Relaxed structures from a DFT study of Ga on Ge's site at the 30° Shockley partial in Ge (Fd-3m)

They can include metastable forms and reference structures, such as a clean host or a free molecule. Learned potentials proposed many of the starting structures, and made any amorphous part.

The defect in the dipole's cell (GaGe575), relaxed in r2SCAN:
576
Lattice="21.4749 -19.7064 0.976 20.3655 19.7064 -0.8394 0 0 16.0607" pbc="T T T"
Ge 12.51 9.423 -0.338
Ge 28.771 10.253 -0.283
Ge 17.222 6.145 -0.165
Ge 26.494 6.962 -0.193
Ge 19.522 9.417 -0.152
Ge 26.471 9.412 -0.202
Ge 14.849 10.238 -0.217
Ge 14.872 12.709 -0.192
Ge 21.943 2.859 -0.055
Ge 17.278 3.685 -0.096
Ge 24.247 3.684 -0.083
Ge 24.188 6.139 -0.14
Ge 19.544 6.957 -0.137
Ge 21.842 10.233 -0.15
Ge 21.85 12.693 -0.118
Ge 17.213 13.517 -0.127
Ge 24.165 13.513 -0.147
Ge 24.204 15.971 -0.078
Ge 17.278 15.98 -0.045
Ge 19.618 16.806 -0.024
Ge 19.748 -0.417 0.086
Ge 15.199 0.403 0.072
Ge 22.048 0.402 0.062
Ge 12.934 -0.429 0.152
Ge 12.97 -2.901 0.286
Ge 26.903 -2.869 0.266
Ge 29.354 -6.951 0.426
Ge 10.747 -6.302 0.459
Ge 31.669 -6.059 0.524
Ge 10.74 -3.895 0.457
Ga 31.677 -3.583 0.456
Ge 8.409 -7.022 0.581
Ge 6.14 -2.895 0.698
Ge 34.015 -2.839 0.894
Ge 6.203 -0.409 0.875
Ge 3.946 0.429 0.976
Ge 41.292 -0.427 1.112
Ge 39.006 0.414 1.176
Ge 4.233 2.887 1.204
Ge 6.601 3.689 1.281
Ge 34.285 -0.404 1.362
Ge 6.649 6.157 1.369
Ge 34.563 3.764 1.499
Ge 34.585 6.203 1.543
Ge 8.997 6.944 1.58
Ge 11.35 10.271 1.646
Ge 32.259 2.986 1.72
Ge 13.71 6.136 1.745
Ge 29.959 7.009 1.671
Ge 29.943 9.448 1.694
Ge 9.598 -0.653 1.792
Ge 11.433 2.811 1.752
Ge 13.754 3.67 1.831
Ge 27.666 6.154 1.802
Ge 16.038 6.959 1.826
Ge 16.025 9.424 1.804
Ge 25.312 10.227 1.815
Ge 25.311 12.678 1.841
Ge 18.458 2.862 1.936
Ge 25.42 2.864 1.924
Ge 20.771 3.679 1.94
Ge 27.714 3.7 1.857
Ge 20.711 6.137 1.88
Ge 23.025 6.954 1.869
Ge 23 9.41 1.855
Ge 18.354 10.237 1.851
Ge 18.371 12.7 1.884
Ge 20.697 13.517 1.899
Ge 30.089 -0.408 2.027
Ge 25.558 0.407 2.016
Ge 20.752 15.977 1.977
Ge 23.074 16.807 1.953
Ge 16.287 -0.42 2.133
Ge 23.257 -0.418 2.059
Ge 11.747 0.384 2.133
Ge 18.587 0.406 2.091
Ge 18.764 -16.818 2.198
Ge 21.086 -15.987 2.174
Ge 21.072 -3.689 2.209
Ge 16.422 -2.877 2.225
Ge 23.386 -2.874 2.212
Ge 21.141 -13.527 2.252
Ge 16.527 -12.689 2.31
Ge 23.466 -12.707 2.266
Ge 16.528 -10.238 2.335
Ge 23.485 -10.244 2.299
Ge 18.839 -9.42 2.295
Ge 25.814 -9.429 2.344
Ge 18.817 -6.964 2.281
Ge 25.81 -6.964 2.323
Ge 14.174 -6.166 2.348
Ge 21.13 -6.147 2.27
Ge 14.129 -3.711 2.291
Ge 28.096 -3.668 2.33
Ge 28.137 -6.138 2.396
Ge 9.581 -3.009 2.431
Ge 30.416 -2.833 2.372
Ge 32.246 0.626 2.351
Ge 30.495 -10.277 2.508
Ge 11.897 -9.461 2.457
Ge 11.882 -7.022 2.479
Ge 32.833 -6.955 2.55
Ge 7.253 -6.217 2.608
Ge 7.276 -3.778 2.652
Ge 35.181 -6.16 2.779
Ge 7.577 0.377 2.8
Ge 35.244 -3.688 2.856
Ge 37.609 -2.9 2.953
Ge 2.83 -0.426 2.976
Ge 0.545 0.416 3.04
Ge 37.894 -0.44 3.179
Ge 35.64 0.406 3.281
Ge 7.8 2.825 3.27
Ge 35.701 2.887 3.455
Ge 10.175 6.081 3.623
Ge 33.43 7.01 3.569
Ge 10.172 3.585 3.685
Ge 31.1 3.881 3.691
Ge 31.093 6.288 3.691
Ge 12.512 6.935 3.727
Ge 12.514 9.418 3.678
Ge 28.788 10.236 3.732
Ge 26.505 6.967 3.819
Ge 26.477 9.419 3.812
Ge 14.849 10.241 3.8
Ge 14.866 12.715 3.824
Ge 14.948 2.853 3.882
Ge 28.867 2.894 3.868
Ge 17.271 3.678 3.922
Ge 24.255 3.682 3.929
Ge 17.215 6.139 3.851
Ge 24.199 6.139 3.873
Ge 19.538 6.955 3.878
Ge 19.521 9.416 3.861
Ge 21.842 10.234 3.865
Ge 21.857 12.695 3.894
Ge 17.209 13.516 3.895
Ge 24.175 13.514 3.865
Ge 24.225 15.974 3.932
Ge 28.908 0.427 3.995
Ge 21.951 2.861 3.958
Ge 17.271 15.979 3.984
Ge 19.606 16.806 4.001
Ge 19.796 -0.414 4.088
Ge 26.645 -0.415 4.079
Ge 15.074 0.4 4.121
Ge 22.096 0.405 4.064
Ge 22.22 -16.818 4.175
Ge 17.636 -15.979 4.229
Ge 24.559 -15.986 4.196
Ge 17.596 -3.696 4.233
Ge 19.899 -2.871 4.205
Ge 12.765 -0.455 4.231
Ge 17.674 -13.522 4.298
Ge 24.622 -13.524 4.277
Ge 19.989 -12.702 4.269
Ge 26.961 -12.712 4.342
Ge 19.997 -10.242 4.3
Ge 22.317 -9.425 4.302
Ge 15.347 -6.972 4.343
Ge 22.298 -6.966 4.287
Ge 17.654 -6.151 4.29
Ge 24.62 -6.153 4.313
Ge 24.557 -3.693 4.25
Ge 12.971 -2.903 4.308
Ge 26.87 -2.866 4.286
Ge 13.069 -10.265 4.433
Ge 26.99 -10.241 4.366
Ge 15.369 -9.423 4.352
Ge 29.34 -6.941 4.434
Ge 29.329 -9.426 4.486
Ge 10.7 -6.174 4.483
Ge 31.68 -6.086 4.526
Ge 10.682 -3.71 4.489
Ge 31.672 -3.588 4.459
Ge 8.406 -7.022 4.598
Ge 6.184 -2.925 4.704
Ge 6.4 -0.458 4.821
Ge 34.071 -2.863 4.866
Ge 4.098 0.409 4.94
Ge 32.312 0.632 4.92
Ge 41.228 -0.427 5.174
Ge 38.942 0.413 5.249
Ge 4.256 2.878 5.208
Ge 34.449 -0.429 5.256
Ge 6.616 3.681 5.276
Ge 6.659 6.152 5.373
Ge 34.585 3.775 5.481
Ge 32.291 2.983 5.599
Ge 34.592 6.212 5.553
Ge 9.003 6.942 5.589
Ge 29.954 7.015 5.738
Ge 29.943 9.452 5.736
Ge 11.347 10.274 5.654
Ge 11.402 2.793 5.782
Ge 13.7 6.122 5.766
Ge 27.659 6.161 5.827
Ge 16.031 6.95 5.842
Ge 16.024 9.417 5.817
Ge 25.31 10.224 5.83
Ge 30.265 -0.371 5.92
Ge 18.462 2.863 5.948
Ge 25.413 2.867 5.949
Ge 13.737 3.65 5.852
Ge 27.704 3.708 5.87
Ge 20.714 6.138 5.891
Ge 23.027 6.953 5.879
Ge 22.999 9.409 5.868
Ge 18.355 10.23 5.866
Ge 18.376 12.693 5.896
Ge 25.306 12.674 5.862
Ge 20.703 13.515 5.91
Ge 20.774 3.68 5.952
Ge 20.763 15.975 5.986
Ge 23.087 16.808 5.96
Ge 16.325 -0.423 6.098
Ge 23.226 -0.418 6.109
Ge 18.615 0.407 6.072
Ge 25.517 0.41 6.081
Ge 18.755 -16.818 6.223
Ge 21.078 -15.985 6.198
Ge 21.064 -3.69 6.23
Ge 16.427 -2.879 6.231
Ge 23.374 -2.873 6.235
Ge 21.136 -13.524 6.271
Ge 16.533 -12.685 6.319
Ge 23.462 -12.701 6.285
Ge 23.486 -10.238 6.315
Ge 18.84 -9.419 6.313
Ge 18.815 -6.964 6.302
Ge 25.812 -6.956 6.338
Ge 21.127 -6.148 6.289
Ge 14.134 -3.714 6.312
Ge 28.106 -3.659 6.327
Ge 11.574 0.357 6.255
Ge 16.529 -10.234 6.35
Ge 11.897 -9.465 6.444
Ge 25.817 -9.423 6.362
Ge 11.886 -7.027 6.442
Ge 14.179 -6.169 6.355
Ge 28.145 -6.132 6.413
Ge 30.444 -2.808 6.397
Ge 30.495 -10.277 6.523
Ge 32.834 -6.945 6.583
Ge 7.246 -6.223 6.629
Ge 9.549 -2.999 6.58
Ge 7.254 -3.786 6.7
Ge 35.18 -6.159 6.805
Ge 35.218 -3.687 6.9
Ge 2.9 -0.424 6.934
Ge 7.391 0.415 6.923
Ge 37.582 -2.889 6.972
Ge 0.614 0.417 7.01
Ge 37.74 -0.419 7.241
Ge 9.528 -0.647 7.255
Ge 7.764 2.848 7.304
Ge 35.436 0.444 7.36
Ge 35.654 2.912 7.478
Ge 10.166 6.087 7.643
Ge 33.433 7.011 7.583
Ge 10.154 3.593 7.707
Ge 31.158 3.697 7.69
Ge 31.139 6.16 7.697
Ge 12.505 6.94 7.741
Ge 12.511 9.424 7.692
Ge 28.771 10.253 7.748
Ge 26.492 6.966 7.838
Ge 26.47 9.415 7.829
Ge 14.851 10.236 7.813
Ge 14.875 12.707 7.839
Ge 29.079 0.443 7.946
Ge 14.964 2.85 7.894
Ge 28.869 2.891 7.871
Ge 17.279 3.685 7.935
Ge 24.244 3.685 7.947
Ge 17.223 6.144 7.865
Ge 24.187 6.14 7.891
Ge 19.545 6.957 7.893
Ge 19.523 9.416 7.878
Ge 21.843 10.232 7.881
Ge 21.851 12.692 7.912
Ge 17.216 13.515 7.903
Ge 24.166 13.513 7.883
Ge 21.941 2.86 7.975
Ge 17.277 15.978 7.986
Ge 24.207 15.971 7.952
Ge 19.618 16.807 8.006
Ge 19.745 -0.417 8.116
Ge 26.769 -0.411 8.059
Ge 15.2 0.402 8.102
Ge 22.044 0.404 8.092
Ge 22.236 -16.817 8.183
Ge 17.613 -15.985 8.25
Ge 24.573 -15.988 8.2
Ge 19.887 -2.872 8.223
Ge 12.934 -0.43 8.183
Ge 17.663 -13.525 8.316
Ge 24.629 -13.526 8.286
Ge 19.981 -12.704 8.287
Ge 19.998 -10.244 8.316
Ge 22.318 -9.424 8.319
Ge 22.303 -6.963 8.302
Ge 17.642 -6.15 8.307
Ge 24.627 -6.148 8.329
Ge 17.585 -3.693 8.251
Ge 24.571 -3.686 8.258
Ge 12.97 -2.901 8.316
Ge 26.895 -2.865 8.298
Ge 26.969 -12.72 8.351
Ge 13.051 -10.248 8.45
Ge 26.991 -10.247 8.38
Ge 15.362 -9.43 8.369
Ge 15.335 -6.978 8.361
Ge 29.328 -9.429 8.503
Ge 29.331 -6.944 8.456
Ge 10.747 -6.302 8.489
Ge 10.74 -3.895 8.487
Ge 31.664 -3.592 8.494
Ge 8.409 -7.022 8.611
Ge 31.668 -6.09 8.556
Ge 6.143 -2.895 8.728
Ge 34.038 -2.839 8.912
Ge 6.204 -0.409 8.905
Ge 3.947 0.43 9.006
Ge 41.292 -0.427 9.142
Ge 39.006 0.414 9.206
Ge 4.234 2.888 9.235
Ge 6.602 3.69 9.311
Ge 34.262 -0.39 9.384
Ge 6.649 6.158 9.4
Ge 34.563 3.765 9.53
Ge 34.585 6.205 9.573
Ge 8.998 6.943 9.61
Ge 32.257 2.995 9.749
Ge 29.958 7.01 9.702
Ge 29.943 9.449 9.724
Ge 11.348 10.272 9.672
Ge 9.599 -0.653 9.822
Ge 11.434 2.81 9.782
Ge 13.712 6.133 9.773
Ge 27.665 6.157 9.831
Ge 16.026 9.423 9.835
Ge 25.312 10.228 9.846
Ge 13.755 3.668 9.859
Ge 27.711 3.704 9.886
Ge 20.711 6.137 9.911
Ge 16.039 6.958 9.856
Ge 23.025 6.954 9.899
Ge 23 9.41 9.886
Ge 18.356 10.236 9.881
Ge 18.371 12.699 9.915
Ge 25.312 12.678 9.872
Ge 20.698 13.516 9.929
Ge 30.091 -0.397 10.046
Ge 25.554 0.408 10.046
Ge 18.457 2.862 9.967
Ge 25.418 2.865 9.954
Ge 20.77 3.679 9.972
Ge 20.756 15.977 10.005
Ge 23.076 16.807 9.982
Ge 23.253 -0.417 10.088
Ge 18.587 0.407 10.122
Ge 18.764 -16.818 10.228
Ge 21.086 -15.987 10.205
Ge 21.069 -3.689 10.239
Ge 23.381 -2.873 10.243
Ge 16.287 -0.421 10.164
Ge 11.748 0.383 10.163
Ge 21.141 -13.527 10.282
Ge 16.527 -12.689 10.34
Ge 23.467 -12.707 10.297
Ge 23.485 -10.244 10.329
Ge 18.839 -9.42 10.326
Ge 18.817 -6.964 10.312
Ge 21.13 -6.147 10.301
Ge 14.128 -3.711 10.322
Ge 16.421 -2.878 10.257
Ge 16.527 -10.237 10.366
Ge 25.814 -9.43 10.377
Ge 25.805 -6.964 10.356
Ge 14.174 -6.166 10.378
Ge 28.134 -6.144 10.439
Ge 28.088 -3.677 10.352
Ge 30.413 -2.825 10.429
Ge 32.24 0.64 10.393
Ge 30.494 -10.276 10.542
Ge 11.896 -9.461 10.488
Ge 11.882 -7.022 10.51
Ge 9.582 -3.01 10.462
Ge 32.838 -6.946 10.607
Ge 7.254 -6.217 10.639
Ge 7.277 -3.778 10.683
Ge 35.189 -6.165 10.813
Ge 7.578 0.377 10.83
Ge 35.231 -3.697 10.91
Ge 37.603 -2.9 10.978
Ge 2.831 -0.426 11.006
Ge 0.546 0.416 11.07
Ge 37.89 -0.441 11.207
Ge 35.631 0.394 11.313
Ge 7.801 2.824 11.301
Ge 35.697 2.881 11.485
Ge 33.43 7.01 11.6
Ge 10.172 3.585 11.715
Ge 31.1 3.882 11.724
Ge 10.175 6.081 11.654
Ge 31.092 6.289 11.722
Ge 12.515 9.416 11.706
Ge 12.512 6.933 11.752
Ge 26.477 9.418 11.843
Ge 14.849 10.241 11.83
Ge 28.788 10.236 11.762
Ge 14.948 2.853 11.913
Ge 28.866 2.893 11.89
Ge 17.215 6.139 11.882
Ge 24.199 6.139 11.904
Ge 19.538 6.955 11.909
Ge 26.505 6.967 11.85
Ge 19.521 9.416 11.892
Ge 21.842 10.234 11.895
Ge 14.866 12.715 11.865
Ge 21.857 12.695 11.925
Ge 17.208 13.517 11.925
Ge 24.175 13.514 11.896
Ge 28.903 0.426 12.022
Ge 21.951 2.861 11.988
Ge 17.271 3.678 11.953
Ge 24.255 3.682 11.961
Ge 17.273 15.98 12.01
Ge 24.225 15.975 11.962
Ge 19.608 16.806 12.025
Ge 19.796 -0.414 12.118
Ge 26.641 -0.417 12.106
Ge 22.096 0.405 12.095
Ge 22.22 -16.817 12.206
Ge 24.559 -15.986 12.226
Ge 19.899 -2.871 12.236
Ge 15.074 0.4 12.152
Ge 17.633 -15.983 12.26
Ge 17.672 -13.524 12.329
Ge 24.622 -13.524 12.308
Ge 19.987 -12.703 12.299
Ge 19.997 -10.243 12.33
Ge 22.317 -9.426 12.333
Ge 22.299 -6.966 12.318
Ge 17.654 -6.151 12.321
Ge 24.621 -6.153 12.348
Ge 17.596 -3.696 12.264
Ge 24.561 -3.693 12.273
Ge 12.971 -2.903 12.339
Ge 26.875 -2.867 12.32
Ge 12.766 -0.455 12.262
Ge 26.961 -12.712 12.373
Ge 26.99 -10.241 12.399
Ge 15.369 -9.423 12.383
Ge 15.347 -6.972 12.373
Ge 13.069 -10.265 12.464
Ge 29.329 -9.427 12.522
Ge 29.34 -6.943 12.476
Ge 10.7 -6.173 12.514
Ge 10.682 -3.71 12.52
Ge 31.665 -3.59 12.515
Ge 8.406 -7.022 12.629
Ge 31.678 -6.088 12.58
Ge 6.184 -2.925 12.734
Ge 34.066 -2.867 12.922
Ge 6.4 -0.458 12.851
Ge 4.098 0.408 12.97
Ge 32.301 0.629 12.962
Ge 41.226 -0.428 13.202
Ge 4.255 2.877 13.238
Ge 34.442 -0.431 13.294
Ge 38.939 0.412 13.28
Ge 6.615 3.68 13.306
Ge 6.658 6.15 13.404
Ge 34.584 3.774 13.512
Ge 32.29 2.982 13.631
Ge 34.593 6.21 13.582
Ge 9.002 6.942 13.62
Ge 11.351 10.267 13.679
Ge 11.402 2.793 13.812
Ge 13.699 6.123 13.796
Ge 29.954 7.014 13.77
Ge 16.022 9.417 13.849
Ge 29.943 9.452 13.767
Ge 30.248 -0.385 13.938
Ge 13.736 3.652 13.881
Ge 27.708 3.702 13.9
Ge 20.714 6.138 13.922
Ge 27.661 6.156 13.856
Ge 16.031 6.95 13.872
Ge 23.027 6.953 13.91
Ge 22.999 9.409 13.898
Ge 18.354 10.231 13.896
Ge 25.31 10.224 13.861
Ge 18.375 12.695 13.927
Ge 25.306 12.674 13.892
Ge 20.702 13.515 13.94
Ge 18.463 2.863 13.979
Ge 25.415 2.865 13.979
Ge 20.774 3.68 13.983
Ge 20.761 15.976 14.014
Ge 23.085 16.808 13.989
Ge 16.325 -0.422 14.129
Ge 23.229 -0.419 14.138
Ge 18.616 0.408 14.103
Ge 25.521 0.408 14.114
Ge 21.078 -15.985 14.227
Ge 18.754 -16.819 14.253
Ge 21.136 -13.525 14.301
Ge 16.532 -12.685 14.35
Ge 23.462 -12.701 14.315
Ge 23.487 -10.238 14.345
Ge 18.841 -9.419 14.343
Ge 18.815 -6.964 14.332
Ge 21.128 -6.148 14.319
Ge 14.135 -3.714 14.343
Ge 21.069 -3.69 14.258
Ge 28.122 -3.648 14.349
Ge 16.427 -2.878 14.263
Ge 23.381 -2.874 14.263
Ge 11.574 0.358 14.286
Ge 16.529 -10.234 14.38
Ge 25.817 -9.422 14.394
Ge 25.818 -6.954 14.37
Ge 14.179 -6.169 14.386
Ge 11.897 -9.465 14.475
Ge 11.886 -7.027 14.473
Ge 28.149 -6.125 14.455
Ge 30.45 -2.797 14.461
Ge 30.496 -10.279 14.558
Ge 32.828 -6.96 14.638
Ge 9.548 -2.999 14.611
Ge 7.246 -6.223 14.66
Ge 7.253 -3.786 14.731
Ge 35.172 -6.153 14.839
Ge 35.226 -3.679 14.96
Ge 37.587 -2.891 14.997
Ge 2.899 -0.424 14.963
Ge 0.611 0.415 15.04
Ge 7.391 0.415 14.954
Ge 9.528 -0.646 15.285
Ge 37.74 -0.421 15.271
Ge 7.764 2.848 15.335
Ge 35.436 0.445 15.397
Ge 35.656 2.911 15.507
Ge 33.434 7.01 15.614
Ge 10.153 3.593 15.737
Ge 31.158 3.695 15.723
Ge 10.166 6.087 15.673
Ge 31.14 6.159 15.728
Ge 12.505 6.94 15.772
Ge 14.963 2.852 15.925
Ge 28.87 2.885 15.902
Ge 29.086 0.438 15.981
Ge 26.774 -0.415 16.09
Ge 22.234 -16.819 16.213
Ge 24.571 -15.991 16.23
Ge 17.613 -15.984 16.28
Ge 17.664 -13.525 16.346
Ge 24.627 -13.529 16.316
Ge 19.982 -12.704 16.317
Ge 19.998 -10.243 16.346
Ge 22.318 -9.424 16.349
Ge 22.305 -6.963 16.333
Ge 17.642 -6.15 16.338
Ge 17.588 -3.693 16.281
Ge 24.578 -3.685 16.288
Ge 19.891 -2.873 16.253
Ge 26.965 -12.724 16.381
Ge 26.99 -10.254 16.41
Ge 15.363 -9.43 16.399
Ge 15.336 -6.978 16.392
Ge 24.628 -6.147 16.36
Ge 13.052 -10.248 16.48
Ge 29.321 -9.431 16.533
